Relaxed structures from a DFT study of Mo substituting for Ni at the (110) twin boundary in MnP-type NiSi

They can include metastable forms and reference structures, such as a clean host or a free molecule. Learned potentials proposed many of the starting structures, and made any amorphous part.

A slab (MoNi71Si72), relaxed in r2SCAN with the first 24 atoms held:
144
Lattice="5.5689 6.1081 0 -5.5689 6.1081 0 0 0 37.12" pbc="T T F"
Si -1.821 2.359 17.306
Si -1.821 8.467 17.306
Ni 0.339 1.717 17.931
Ni -2.386 4.613 17.909
Ni 3.183 4.613 17.909
Ni 0.339 7.825 17.931
Si 1.032 3.9 18.268
Si 1.032 10.008 18.268
Si -3.737 6.305 18.835
Si 1.832 6.305 18.835
Ni -0.304 5.476 19.248
Ni -3.089 8.527 19.225
Ni 2.48 8.527 19.225
Ni -0.304 11.584 19.248
Si -0.96 3.261 19.644
Si -0.96 9.369 19.644
Si -1.754 6.962 20.218
Si 3.815 6.962 20.218
Ni -2.452 4.786 20.535
Ni 3.117 4.786 20.535
Ni 0.395 1.574 20.56
Ni 0.395 7.682 20.56
Si -4.607 5.432 21.175
Si 0.962 5.431 21.175
Si -1.678 5.713 6.49
Si 3.891 5.713 6.489
Ni 0.268 0.663 6.887
Ni -2.466 3.625 6.942
Ni 3.103 3.625 6.942
Ni 0.268 6.771 6.887
Si 0.973 2.781 7.088
Si 0.973 8.889 7.088
Si -3.854 5.216 7.542
Si 1.716 5.216 7.542
Ni -3.096 7.353 8.02
Ni 2.473 7.354 8.02
Ni -0.346 4.446 8.07
Ni -0.346 10.554 8.071
Si -0.965 6.738 8.691
Si 4.603 6.738 8.69
Si -1.859 2.967 8.977
Si -1.859 9.075 8.977
Ni 0.362 2.298 9.463
Ni -2.451 5.242 9.475
Ni 3.118 5.242 9.475
Ni 0.362 8.406 9.463
Si 0.936 4.534 9.973
Si 0.936 10.642 9.973
Si -3.68 6.991 10.335
Si 1.889 6.991 10.335
Ni 2.451 3.128 10.917
Ni -0.331 6.239 10.872
Ni 5.237 6.239 10.871
Ni 2.451 9.236 10.917
Si -0.925 2.392 11.378
Si -0.925 8.5 11.378
Si -1.857 4.842 11.762
Si 3.712 4.842 11.763
Ni 0.349 10.21 12.25
Ni 0.349 4.102 12.25
Ni -2.437 7.093 12.316
Ni 3.132 7.093 12.315
Si -4.627 6.368 12.769
Si 0.942 6.368 12.77
Si 1.857 2.696 13.176
Si 1.857 8.804 13.175
Ni -0.328 1.973 13.664
Ni -3.115 4.957 13.697
Ni 2.454 4.957 13.698
Ni -0.328 8.081 13.665
Si -0.923 10.339 14.15
Si -0.923 4.231 14.15
Si -1.835 6.656 14.596
Si 3.735 6.656 14.595
Ni -5.215 5.935 15.036
Ni 0.354 5.936 15.036
Ni -2.43 2.81 15.074
Ni -2.43 8.919 15.074
Si 0.942 2.055 15.608
Si 0.942 8.164 15.608
Si -3.677 4.532 15.966
Si 1.892 4.532 15.966
Ni -0.319 3.79 16.379
Ni -0.319 9.899 16.378
Ni -3.121 6.758 16.513
Ni 2.448 6.759 16.511
Si -0.886 6.076 16.999
Si 4.683 6.076 16.999
Si 1.902 3.035 21.478
Si 1.888 9.148 21.458
Ni -0.353 9.84 21.948
Ni -0.332 3.72 21.971
Ni -3.104 6.859 22.118
Ni 2.463 6.863 22.095
Si -0.887 1.488 22.504
Si -0.897 7.607 22.508
Si -1.842 5.123 22.864
Si 3.717 5.132 22.884
Ni -2.435 2.895 23.41
Ni -5.209 5.889 23.41
Ni 0.346 5.879 23.411
Ni -2.43 9.016 23.442
Si 0.944 9.727 23.845
Si 0.978 3.64 23.886
Si 1.839 7.313 24.311
Si -3.682 7.311 24.371
Ni -0.302 1.945 24.75
Ni -3.119 5.051 24.789
Ni 2.458 5.068 24.844
Ni -0.358 8.039 24.754
Si -0.922 5.812 25.341
Si 4.615 5.798 25.284
Si -1.802 3.367 25.62
Si -1.877 9.437 25.737
Ni 0.314 10.175 26.081
Ni 0.403 4.131 26.156
Ni 3.119 7.229 26.183
Ni -2.423 7.191 26.319
Si 0.931 1.892 26.739
Si 0.924 7.912 26.653
Si -3.86 5.547 27.015
Si 1.962 5.494 27.298
Ni 2.412 9.438 27.444
Ni 5.168 6.29 27.512
Ni -0.25 6.171 27.623
Ni 2.506 3.234 27.718
Si -0.999 3.974 27.964
Si -0.799 10.089 28.103
Si 3.586 7.73 28.436
Si -1.663 7.666 28.571
Ni -2.481 5.559 28.721
Ni 0.481 8.326 28.849
Ni 0.164 2.247 28.961
Mo 3.341 5.432 29.455
Si -4.709 6.084 29.504
Si 0.876 6.129 29.726
Si -3.276 3.855 29.893
Si 1.534 3.777 29.959
Ni -3.286 7.742 30.023
Ni -0.633 4.483 30.09
Ni 2.304 7.75 30.299
Ni 0.101 10.252 30.277
Si -1.799 9.243 30.648
Si -1.299 2.466 30.819

A slab (MoNi71Si72), relaxed in r2SCAN with the first 24 atoms held:
144
Lattice="5.5689 6.1081 0 -5.5689 6.1081 0 0 0 37.12" pbc="T T F"
Si -1.821 2.359 17.306
Si -1.821 8.467 17.306
Ni 0.339 1.717 17.931
Ni -2.386 4.613 17.909
Ni 3.183 4.613 17.909
Ni 0.339 7.825 17.931
Si 1.032 3.9 18.268
Si 1.032 10.008 18.268
Si -3.737 6.305 18.835
Si 1.832 6.305 18.835
Ni -0.304 5.476 19.248
Ni -3.089 8.527 19.225
Ni 2.48 8.527 19.225
Ni -0.304 11.584 19.248
Si -0.96 3.261 19.644
Si -0.96 9.369 19.644
Si -1.754 6.962 20.218
Si 3.815 6.962 20.218
Ni -2.452 4.786 20.535
Ni 3.117 4.786 20.535
Ni 0.395 1.574 20.56
Ni 0.395 7.682 20.56
Si -4.607 5.432 21.175
Si 0.962 5.431 21.175
Si -1.765 5.69 6.451
Si 3.861 5.72 6.498
Si 0.973 2.76 6.799
Ni 0.184 6.768 6.833
Ni 0.23 0.664 6.92
Ni -2.536 3.58 6.913
Ni 3.078 3.614 6.91
Si 0.908 8.876 7.071
Si -3.908 5.181 7.52
Si 1.656 5.201 7.45
Ni -3.013 7.284 7.848
Ni -0.389 4.491 7.935
Ni 2.383 7.328 8.003
Ni -0.411 10.533 8.086
Si -0.965 6.685 8.686
Si 4.519 6.714 8.709
Si -1.882 2.955 8.947
Si -1.942 9.022 8.969
Mo 0.541 2.357 9.28
Ni 3.032 5.22 9.442
Ni -2.465 5.193 9.451
Ni 0.298 8.403 9.47
Si 0.859 4.663 9.981
Si 0.922 10.624 9.953
Si 1.862 7.01 10.327
Si -3.594 6.927 10.394
Ni 5.282 6.239 10.87
Ni -0.379 6.294 10.911
Ni 2.423 9.226 10.914
Ni 2.475 3.178 10.956
Si -0.945 2.374 11.318
Si -0.947 8.547 11.402
Si -1.881 4.838 11.762
Si 3.733 4.875 11.754
Ni 0.327 4.071 12.196
Ni 3.118 7.105 12.304
Ni 0.368 10.238 12.252
Ni -2.416 7.095 12.367
Si -4.609 6.378 12.791
Si 0.932 6.359 12.78
Si 1.848 2.696 13.173
Si 1.853 8.812 13.18
Ni -0.337 1.974 13.657
Ni -3.108 4.953 13.719
Ni 2.453 4.955 13.681
Ni -0.327 8.081 13.672
Si -0.91 4.223 14.133
Si -0.924 10.339 14.147
Si -1.823 6.646 14.619
Si 3.73 6.655 14.585
Ni -5.216 5.93 15.04
Ni 0.359 5.931 15.041
Ni -2.428 2.807 15.075
Ni -2.432 8.914 15.071
Si 0.938 2.05 15.604
Si 0.945 8.16 15.609
Si -3.677 4.527 15.97
Si 1.898 4.529 15.959
Ni -0.315 3.787 16.374
Ni -0.319 9.895 16.378
Ni -3.123 6.759 16.52
Ni 2.451 6.756 16.513
Si -0.883 6.073 17.002
Si 4.684 6.074 16.999
Si 1.898 3.034 21.468
Si 1.897 9.143 21.467
Ni -0.342 3.723 21.957
Ni -0.342 9.832 21.956
Ni -3.105 6.86 22.113
Ni 2.464 6.86 22.112
Si -0.891 1.494 22.507
Si -0.891 7.603 22.507
Si -1.838 5.129 22.864
Si 3.731 5.129 22.864
Ni -2.435 2.901 23.431
Ni -5.215 5.883 23.408
Ni 0.353 5.883 23.408
Ni -2.435 9.009 23.432
Si 0.954 3.627 23.864
Si 0.954 9.736 23.864
Si -3.718 7.315 24.342
Si 1.851 7.315 24.342
Ni -0.332 1.935 24.758
Ni -3.113 5.061 24.792
Ni 2.456 5.061 24.791
Ni -0.332 8.043 24.759
Si -0.926 5.798 25.324
Si 4.643 5.798 25.324
Si -1.86 3.339 25.685
Si -1.86 9.447 25.685
Ni 0.35 4.076 26.117
Ni 0.35 10.184 26.117
Ni -2.436 7.199 26.232
Ni 3.134 7.198 26.232
Si 0.908 1.816 26.722
Si 0.909 7.924 26.722
Si -3.727 5.486 27.082
Si 1.842 5.486 27.081
Ni 2.44 3.238 27.6
Ni -0.316 6.19 27.613
Ni 5.253 6.19 27.612
Ni 2.44 9.346 27.6
Si -0.97 3.974 27.994
Si -0.971 10.082 27.995
Si -1.796 7.626 28.521
Si 3.775 7.627 28.521
Ni 0.311 2.348 28.912
Ni -2.43 5.443 28.913
Ni 3.139 5.445 28.912
Ni 0.311 8.455 28.911
Si -4.502 6.294 29.513
Si 1.069 6.295 29.512
Si 1.752 3.904 29.877
Si 1.748 10.012 29.875
Ni -0.296 4.686 30.008
Ni -0.298 10.792 30.01
Ni -3.199 7.903 30.163
Ni 2.37 7.905 30.161
Si -1.513 3.049 30.622
Si -1.508 9.149 30.625

A slab (MoNi71Si72), relaxed in r2SCAN with the first 24 atoms held:
144
Lattice="5.5689 6.1081 0 -5.5689 6.1081 0 0 0 37.12" pbc="T T F"
Si -1.821 2.359 17.306
Si -1.821 8.467 17.306
Ni 0.339 1.717 17.931
Ni -2.386 4.613 17.909
Ni 3.183 4.613 17.909
Ni 0.339 7.825 17.931
Si 1.032 3.9 18.268
Si 1.032 10.008 18.268
Si -3.737 6.305 18.835
Si 1.832 6.305 18.835
Ni -0.304 5.476 19.248
Ni -3.089 8.527 19.225
Ni 2.48 8.527 19.225
Ni -0.304 11.584 19.248
Si -0.96 3.261 19.644
Si -0.96 9.369 19.644
Si -1.754 6.962 20.218
Si 3.815 6.962 20.218
Ni -2.452 4.786 20.535
Ni 3.117 4.786 20.535
Ni 0.395 1.574 20.56
Ni 0.395 7.682 20.56
Si -4.607 5.432 21.175
Si 0.962 5.431 21.175
Si -1.676 5.71 6.489
Si 3.893 5.71 6.488
Ni 0.269 0.66 6.886
Ni -2.464 3.622 6.94
Ni 3.105 3.622 6.94
Ni 0.269 6.769 6.886
Si 0.974 2.778 7.087
Si 0.974 8.886 7.087
Si -3.853 5.213 7.54
Si 1.717 5.213 7.54
Ni -3.095 7.35 8.018
Ni 2.474 7.351 8.018
Ni -0.345 4.443 8.069
Ni -0.345 10.551 8.069
Si -0.964 6.735 8.69
Si 4.605 6.735 8.689
Si -1.858 2.964 8.976
Si -1.858 9.072 8.976
Ni 0.363 2.296 9.461
Ni -2.45 5.239 9.474
Ni 3.119 5.239 9.474
Ni 0.363 8.404 9.461
Si 0.936 4.531 9.972
Si 0.937 10.639 9.972
Si -3.679 6.989 10.333
Si 1.89 6.989 10.334
Ni 2.452 3.125 10.916
Ni -0.33 6.237 10.871
Ni 5.239 6.237 10.87
Ni 2.452 9.234 10.916
Si -0.924 2.39 11.377
Si -0.924 8.499 11.377
Si -1.856 4.84 11.761
Si 3.713 4.84 11.761
Ni 0.349 4.101 12.249
Ni 0.349 10.209 12.249
Ni -2.437 7.091 12.314
Ni 3.133 7.091 12.314
Si -4.626 6.367 12.769
Si 0.943 6.367 12.769
Si 1.858 2.694 13.175
Si 1.858 8.802 13.175
Ni -0.327 1.971 13.664
Ni -3.114 4.955 13.697
Ni 2.455 4.955 13.697
Ni -0.328 8.079 13.663
Si -0.922 4.23 14.15
Si -0.922 10.338 14.15
Si -1.834 6.655 14.595
Si 3.734 6.655 14.595
Ni -5.215 5.935 15.036
Ni 0.354 5.935 15.036
Ni -2.43 2.809 15.074
Ni -2.429 8.917 15.074
Si 0.943 2.054 15.607
Si 0.942 8.163 15.607
Si -3.676 4.531 15.965
Si 1.892 4.531 15.966
Ni -0.318 3.79 16.379
Ni -0.318 9.898 16.379
Ni -3.121 6.758 16.513
Ni 2.448 6.758 16.512
Si -0.885 6.075 16.999
Si 4.683 6.076 16.999
Si 1.897 3.035 21.471
Si 1.898 9.143 21.473
Ni -0.341 3.724 21.954
Ni -0.341 9.833 21.954
Ni -3.108 6.865 22.121
Ni 2.461 6.863 22.093
Si -0.888 1.5 22.517
Si -0.901 7.608 22.506
Si -1.844 5.126 22.854
Si 3.739 5.139 22.856
Ni -2.434 2.9 23.446
Ni -5.204 5.897 23.408
Ni 0.336 5.87 23.396
Ni -2.438 9.02 23.438
Si 0.958 3.623 23.862
Si 0.948 9.751 23.87
Si 1.79 7.331 24.27
Si -3.709 7.326 24.374
Ni -0.312 1.94 24.788
Ni -3.1 5.074 24.784
Ni 2.459 5.07 24.778
Ni -0.359 8.062 24.757
Si -0.908 5.817 25.345
Si 4.655 5.8 25.313
Si -1.828 3.378 25.695
Si -1.889 9.456 25.71
Ni 0.38 4.083 26.12
Ni 3.108 7.224 26.074
Ni 0.342 10.199 26.125
Ni -2.42 7.208 26.266
Si 0.907 7.923 26.7
Si 0.877 1.841 26.843
Si -3.67 5.464 27.053
Si 1.897 5.483 27.087
Ni 5.32 6.141 27.643
Ni -0.256 6.162 27.636
Ni 2.462 9.344 27.577
Ni 2.453 3.203 27.674
Si -0.864 3.879 28.047
Si -0.933 10.046 28.007
Si 3.583 7.439 28.228
Si -1.713 7.606 28.57
Ni -2.347 5.403 28.872
Ni 0.406 8.466 28.909
Ni 3.121 5.32 29.013
Si -4.286 6.218 29.513
Mo -0.148 2.11 29.595
Si 1.121 6.339 29.574
Si 1.635 3.844 29.916
Si 1.76 9.996 29.937
Ni -0.267 10.915 29.977
Ni -0.334 4.783 30.083
Ni 2.59 7.908 30.066
Ni -3.115 7.918 30.21
Si -1.553 9.341 30.607
Si -1.743 3.402 31.021

A slab (MoNi71Si72), relaxed in r2SCAN with the first 24 atoms held:
144
Lattice="5.5689 6.1081 0 -5.5689 6.1081 0 0 0 37.12" pbc="T T F"
Si -1.821 2.359 17.306
Si -1.821 8.467 17.306
Ni 0.339 1.717 17.931
Ni -2.386 4.613 17.909
Ni 3.183 4.613 17.909
Ni 0.339 7.825 17.931
Si 1.032 3.9 18.268
Si 1.032 10.008 18.268
Si -3.737 6.305 18.835
Si 1.832 6.305 18.835
Ni -0.304 5.476 19.248
Ni -3.089 8.527 19.225
Ni 2.48 8.527 19.225
Ni -0.304 11.584 19.248
Si -0.96 3.261 19.644
Si -0.96 9.369 19.644
Si -1.754 6.962 20.218
Si 3.815 6.962 20.218
Ni -2.452 4.786 20.535
Ni 3.117 4.786 20.535
Ni 0.395 1.574 20.56
Ni 0.395 7.682 20.56
Si -4.607 5.432 21.175
Si 0.962 5.431 21.175
Si -1.678 5.715 6.491
Si 3.891 5.715 6.492
Ni 0.268 0.666 6.888
Ni -2.466 3.627 6.942
Ni 3.103 3.628 6.942
Ni 0.267 6.774 6.888
Si 0.972 2.783 7.089
Si 0.973 8.891 7.088
Si -3.854 5.218 7.542
Si 1.714 5.219 7.542
Ni -3.097 7.356 8.02
Ni 2.472 7.356 8.02
Ni -0.347 4.448 8.071
Ni -0.346 10.556 8.07
Si -0.966 6.74 8.691
Si 4.603 6.74 8.691
Si -1.859 2.969 8.978
Si -1.859 9.077 8.977
Ni 0.361 2.3 9.464
Ni -2.452 5.244 9.476
Ni 3.118 5.244 9.475
Ni 0.361 8.408 9.463
Si 0.935 4.536 9.973
Si 0.935 10.644 9.973
Si -3.68 6.993 10.335
Si 1.889 6.993 10.335
Ni 2.45 3.13 10.918
Ni -0.332 6.241 10.872
Ni 5.237 6.241 10.873
Ni 2.45 9.237 10.918
Si -0.926 2.394 11.379
Si -0.926 8.503 11.378
Si -1.857 4.844 11.763
Si 3.712 4.844 11.762
Ni 0.348 4.104 12.251
Ni -2.437 7.094 12.316
Ni 3.131 7.095 12.316
Ni 0.348 10.212 12.251
Si -4.626 6.37 12.77
Si 0.943 6.369 12.77
Si 1.857 2.697 13.176
Si 1.857 8.805 13.177
Ni -0.329 1.974 13.665
Ni -3.115 4.958 13.698
Ni 2.454 4.958 13.697
Ni -0.329 8.082 13.663
Si -0.923 4.232 14.151
Si -0.923 10.34 14.152
Si -1.835 6.657 14.596
Si 3.734 6.657 14.597
Ni -5.215 5.937 15.037
Ni 0.354 5.936 15.037
Ni -2.43 2.811 15.075
Ni -2.43 8.919 15.074
Si 0.942 2.057 15.608
Si 0.942 8.164 15.607
Si -3.677 4.533 15.966
Si 1.892 4.532 15.965
Ni -0.319 3.791 16.38
Ni -0.319 9.899 16.381
Ni -3.122 6.759 16.512
Ni 2.447 6.759 16.514
Si -0.887 6.077 16.999
Si 4.683 6.076 17
Si 1.895 3.039 21.475
Si 1.897 9.144 21.473
Ni -0.346 3.727 21.952
Ni -0.334 9.827 21.981
Ni -3.115 6.871 22.093
Ni 2.467 6.863 22.121
Si -0.895 1.507 22.517
Si -0.904 7.606 22.499
Si -1.848 5.137 22.856
Si 3.738 5.13 22.86
Ni -2.437 2.918 23.439
Ni -5.231 5.878 23.407
Ni 0.362 5.898 23.378
Ni -2.441 9.011 23.451
Si 0.944 3.64 23.869
Si 0.948 9.752 23.908
Si -3.772 7.323 24.287
Si 1.869 7.325 24.347
Ni -0.332 8.061 24.743
Ni -0.343 1.941 24.788
Ni -3.118 5.059 24.811
Ni 2.468 5.077 24.767
Si -0.92 5.773 25.253
Si 4.682 5.803 25.388
Si -1.863 3.347 25.718
Si -1.87 9.476 25.723
Ni 0.353 4.074 26.123
Ni -2.448 7.204 26.074
Ni 0.349 10.185 26.243
Ni 3.169 7.214 26.28
Si 0.97 7.921 26.653
Si 0.906 1.832 26.775
Si 1.87 5.479 27.031
Si -3.684 5.523 27.138
Ni -0.298 6.173 27.495
Ni 2.39 3.282 27.683
Ni 2.469 9.362 27.655
Ni 5.319 6.236 27.761
Si -0.896 3.98 28.041
Si -1.072 10.153 28.058
Si -1.89 7.513 28.188
Si 3.824 7.699 28.632
Ni 0.208 8.462 28.727
Ni 3.116 5.6 28.883
Ni -2.399 5.409 29.024
Ni 0.407 2.392 29.067
Si 1.018 6.331 29.413
Si -4.354 6.432 29.742
Si 1.627 10.085 29.827
Si 1.846 4.07 30.024
Ni -0.258 4.711 30.083
Ni -0.422 10.749 30.099
Ni 2.193 7.995 30.217
Mo -2.349 8.288 30.28
Si -1.628 3.152 30.598
Si 0.013 8.62 31.051

A slab (MoNi71Si72), relaxed in r2SCAN with the first 24 atoms held:
144
Lattice="5.5689 6.1081 0 -5.5689 6.1081 0 0 0 37.12" pbc="T T F"
Si -1.821 2.359 17.306
Si -1.821 8.467 17.306
Ni 0.339 1.717 17.931
Ni -2.386 4.613 17.909
Ni 3.183 4.613 17.909
Ni 0.339 7.825 17.931
Si 1.032 3.9 18.268
Si 1.032 10.008 18.268
Si -3.737 6.305 18.835
Si 1.832 6.305 18.835
Ni -0.304 5.476 19.248
Ni -3.089 8.527 19.225
Ni 2.48 8.527 19.225
Ni -0.304 11.584 19.248
Si -0.96 3.261 19.644
Si -0.96 9.369 19.644
Si -1.754 6.962 20.218
Si 3.815 6.962 20.218
Ni -2.452 4.786 20.535
Ni 3.117 4.786 20.535
Ni 0.395 1.574 20.56
Ni 0.395 7.682 20.56
Si -4.607 5.432 21.175
Si 0.962 5.431 21.175
Si -1.715 5.514 6.436
Si 3.801 5.777 6.527
Ni 0.196 0.622 6.88
Ni -2.494 3.449 6.867
Ni 0.097 6.8 6.913
Si 0.885 2.808 6.996
Ni 3.059 3.702 6.958
Si 0.906 8.878 7.104
Si -3.887 5.098 7.468
Si 1.618 5.257 7.518
Mo -2.923 7.347 7.631
Ni -0.392 4.398 8.025
Ni 2.382 7.346 8.044
Ni -0.382 10.566 8.08
Si 4.548 6.737 8.694
Si -0.893 6.646 8.822
Si -1.903 2.951 8.968
Si -1.833 9.084 9.015
Ni 0.337 2.289 9.394
Ni -2.475 5.19 9.466
Ni 3.057 5.239 9.456
Ni 0.376 8.415 9.507
Si 0.882 4.525 9.967
Si 0.921 10.644 9.979
Si -3.648 7.013 10.192
Si 1.883 6.983 10.378
Ni 2.428 3.141 10.916
Ni 5.232 6.239 10.856
Ni 2.457 9.246 10.921
Ni -0.316 6.244 10.956
Si -0.906 2.389 11.357
Si -0.942 8.514 11.383
Si 3.703 4.851 11.749
Si -1.855 4.831 11.776
Ni 0.346 4.1 12.259
Ni -2.455 7.079 12.266
Ni 3.151 7.098 12.329
Ni 0.345 10.214 12.251
Si -4.627 6.375 12.744
Si 0.973 6.371 12.81
Si 1.863 2.684 13.169
Si 1.861 8.809 13.174
Ni -0.323 1.972 13.66
Ni 2.465 4.944 13.703
Ni -3.123 4.962 13.694
Ni -0.33 8.079 13.656
Si -0.926 4.233 14.154
Si -0.918 10.336 14.152
Si -1.843 6.662 14.578
Si 3.739 6.656 14.599
Ni -5.214 5.937 15.033
Ni 0.352 5.935 15.047
Ni -2.431 2.811 15.075
Ni -2.429 8.92 15.077
Si 0.942 2.057 15.603
Si 0.939 8.162 15.607
Si -3.678 4.533 15.963
Si 1.892 4.532 15.969
Ni -0.319 3.791 16.381
Ni -0.318 9.9 16.384
Ni -3.121 6.759 16.507
Ni 2.448 6.76 16.516
Si -0.89 6.078 17.001
Si 4.684 6.077 16.998
Si 1.898 3.035 21.468
Si 1.897 9.143 21.468
Ni -0.342 3.723 21.957
Ni -0.342 9.832 21.957
Ni -3.105 6.86 22.112
Ni 2.463 6.86 22.112
Si -0.892 1.494 22.507
Si -0.891 7.603 22.507
Si -1.838 5.129 22.864
Si 3.731 5.129 22.864
Ni -2.435 2.901 23.431
Ni -5.216 5.883 23.407
Ni 0.353 5.883 23.408
Ni -2.435 9.009 23.432
Si 0.954 3.627 23.865
Si 0.953 9.735 23.865
Si -3.718 7.315 24.342
Si 1.851 7.315 24.341
Ni -0.332 1.935 24.758
Ni -3.113 5.061 24.792
Ni 2.456 5.061 24.792
Ni -0.333 8.043 24.759
Si -0.926 5.798 25.324
Si 4.643 5.798 25.324
Si -1.86 3.339 25.686
Si -1.86 9.447 25.686
Ni 0.35 4.075 26.118
Ni 0.35 10.184 26.117
Ni -2.436 7.198 26.233
Ni 3.133 7.198 26.232
Si 0.909 1.816 26.722
Si 0.909 7.924 26.722
Si -3.727 5.486 27.081
Si 1.843 5.486 27.083
Ni 2.44 3.237 27.602
Ni -0.316 6.19 27.612
Ni 5.252 6.19 27.612
Ni 2.44 9.346 27.6
Si -0.971 3.974 27.994
Si -0.97 10.082 27.995
Si -1.793 7.628 28.523
Si 3.772 7.626 28.521
Ni 0.31 2.347 28.912
Ni -2.43 5.445 28.91
Ni 3.139 5.443 28.915
Ni 0.312 8.456 28.911
Si -4.501 6.295 29.512
Si 1.067 6.295 29.513
Si 1.746 3.904 29.876
Si 1.753 10.011 29.875
Ni -0.3 4.685 30.009
Ni -0.294 10.793 30.009
Ni -3.199 7.905 30.16
Ni 2.371 7.903 30.162
Si -1.506 3.039 30.623
Si -1.518 9.162 30.625

A slab (MoNi71Si72), relaxed in r2SCAN with the first 24 atoms held:
144
Lattice="5.5689 6.1081 0 -5.5689 6.1081 0 0 0 37.12" pbc="T T F"
Si -1.821 2.359 17.306
Si -1.821 8.467 17.306
Ni 0.339 1.717 17.931
Ni -2.386 4.613 17.909
Ni 3.183 4.613 17.909
Ni 0.339 7.825 17.931
Si 1.032 3.9 18.268
Si 1.032 10.008 18.268
Si -3.737 6.305 18.835
Si 1.832 6.305 18.835
Ni -0.304 5.476 19.248
Ni -3.089 8.527 19.225
Ni 2.48 8.527 19.225
Ni -0.304 11.584 19.248
Si -0.96 3.261 19.644
Si -0.96 9.369 19.644
Si -1.754 6.962 20.218
Si 3.815 6.962 20.218
Ni -2.452 4.786 20.535
Ni 3.117 4.786 20.535
Ni 0.395 1.574 20.56
Ni 0.395 7.682 20.56
Si -4.607 5.432 21.175
Si 0.962 5.431 21.175
Si -1.39 5.691 6.384
Si 3.771 5.807 6.534
Si 1.519 8.949 6.747
Ni 0.282 0.659 6.8
Ni -1.943 3.532 6.831
Ni 2.842 3.674 6.93
Ni 0.266 7.096 7.03
Si 0.69 2.88 7.102
Si -3.614 5.228 7.367
Si 1.591 5.339 7.545
Mo -0.259 10.32 7.634
Ni 2.622 7.365 7.961
Ni -3.212 7.426 8.059
Ni -0.376 4.599 8.33
Si 4.756 6.688 8.674
Si -1.098 6.817 8.71
Si -1.846 2.994 9.021
Si -1.954 9.126 8.972
Ni 3.149 5.294 9.45
Ni 0.338 8.396 9.45
Ni 0.353 2.342 9.543
Ni -2.49 5.28 9.54
Si 0.893 10.666 9.835
Si 1.023 4.572 10.049
Si 1.911 7.025 10.314
Si -3.709 7.003 10.368
Ni -0.326 6.244 10.844
Ni 5.241 6.276 10.89
Ni 2.42 9.264 10.895
Ni 2.465 3.131 10.966
Si -0.95 2.42 11.416
Si -0.908 8.496 11.365
Si 3.731 4.867 11.749
Si -1.857 4.845 11.774
Ni 0.35 10.227 12.205
Ni 0.356 4.115 12.281
Ni -2.432 7.092 12.312
Ni 3.128 7.108 12.331
Si -4.63 6.371 12.786
Si 0.945 6.379 12.758
Si 1.86 2.689 13.198
Si 1.843 8.825 13.155
Ni -0.328 1.975 13.684
Ni -3.119 4.967 13.708
Ni 2.463 4.957 13.688
Ni -0.332 8.084 13.659
Si -0.907 10.344 14.131
Si -0.935 4.234 14.16
Si 3.736 6.649 14.604
Si -1.834 6.666 14.594
Ni 0.354 5.932 15.03
Ni -2.438 2.804 15.067
Ni -5.214 5.941 15.051
Ni -2.421 8.93 15.081
Si 0.95 2.058 15.618
Si 0.937 8.161 15.601
Si -3.677 4.529 15.967
Si 1.894 4.537 15.962
Ni -0.319 3.791 16.38
Ni -0.317 9.899 16.374
Ni -3.117 6.756 16.515
Ni 2.445 6.761 16.514
Si -0.883 6.074 16.997
Si 4.68 6.077 17.006
Si 1.897 3.034 21.468
Si 1.898 9.142 21.468
Ni -0.342 3.723 21.957
Ni -0.342 9.832 21.956
Ni -3.105 6.86 22.111
Ni 2.463 6.86 22.113
Si -0.892 1.494 22.507
Si -0.891 7.603 22.507
Si -1.839 5.129 22.864
Si 3.731 5.129 22.864
Ni -2.435 2.901 23.432
Ni -5.216 5.882 23.407
Ni 0.353 5.882 23.408
Ni -2.435 9.009 23.431
Si 0.953 3.627 23.864
Si 0.953 9.735 23.864
Si -3.718 7.314 24.341
Si 1.85 7.314 24.342
Ni -0.333 1.935 24.758
Ni -3.113 5.061 24.792
Ni 2.456 5.061 24.792
Ni -0.333 8.043 24.759
Si -0.927 5.798 25.324
Si 4.642 5.798 25.324
Si -1.86 3.338 25.686
Si -1.86 9.447 25.685
Ni 0.35 4.075 26.117
Ni 0.35 10.184 26.117
Ni -2.436 7.198 26.231
Ni 3.133 7.198 26.232
Si 0.909 1.815 26.722
Si 0.908 7.924 26.722
Si -3.727 5.486 27.082
Si 1.842 5.486 27.081
Ni 2.44 3.237 27.6
Ni -0.317 6.19 27.612
Ni 5.253 6.19 27.612
Ni 2.439 9.345 27.601
Si -0.971 3.974 27.995
Si -0.971 10.082 27.994
Si -1.796 7.626 28.521
Si 3.774 7.627 28.521
Ni 0.311 2.347 28.911
Ni -2.43 5.443 28.913
Ni 3.139 5.444 28.911
Ni 0.31 8.456 28.911
Si -4.501 6.295 29.513
Si 1.067 6.295 29.512
Si 1.75 3.904 29.875
Si 1.749 10.012 29.876
Ni -0.297 4.684 30.009
Ni -0.298 10.794 30.007
Ni -3.199 7.904 30.161
Ni 2.369 7.904 30.161
Si -1.513 3.047 30.624
Si -1.511 9.153 30.624
